Relaxed structures: Fm-3m Au(100) on Fm-3m NdS(100)

2 cells of Au(100) on 1 of NdS(100), with [010] along [011]; the film is strained by −1.4% and −1.4% in the plane and +2.1% along its normal. The learned potential PET-MAD placed the film on the substrate, for up to three pairs of terminations. DFT then relaxed up to 6 Å on each side of the interface, with the rest of the substrate held and the rest of the film rigid, and the same atoms of each slab alone.

The interface (Au12Nd5S5), relaxed in r2SCAN+rVV10:
22
Lattice="4.0555 0 0 0 4.0555 0 0 0 40.32" pbc="T T F"
S 2.029 2.035 7.343
Nd 0 0.007 7.601
S 0 0.006 10.43
Nd 2.029 2.033 10.413
Nd 0 0 13.37
S 2.028 2.028 13.37
Nd 2.03 2.027 16.199
S 0.002 4.054 16.362
S 2.033 2.025 18.985
Nd 0.006 4.053 19.668
Au 0.009 2.026 22.124
Au 2.037 4.054 22.124
Au 2.039 2.024 24.3
Au 0.011 4.052 24.283
Au 0.013 2.024 26.369
Au 2.041 4.051 26.369
Au 2.041 2.023 28.442
Au 0.013 4.051 28.442
Au 0.008 2.016 30.555
Au 2.036 4.044 30.555
Au 2.037 2.016 32.651
Au 0.009 4.044 32.651

The strained slab of Fm-3m Au(100) alone (Au12), relaxed in r2SCAN+rVV10:
12
Lattice="4.0555 0 0 0 4.0555 0 0 0 24" pbc="T T F"
Au 0.054 2.009 6.764
Au 2.082 4.037 6.764
Au 2.077 2.009 8.839
Au 0.05 4.037 8.839
Au 0.042 2.011 10.953
Au 2.07 4.038 10.953
Au 2.068 2.011 13.05
Au 0.04 4.039 13.05
Au 0.035 2.004 15.164
Au 2.062 4.032 15.164
Au 2.063 2.005 17.259
Au 0.035 4.032 17.259
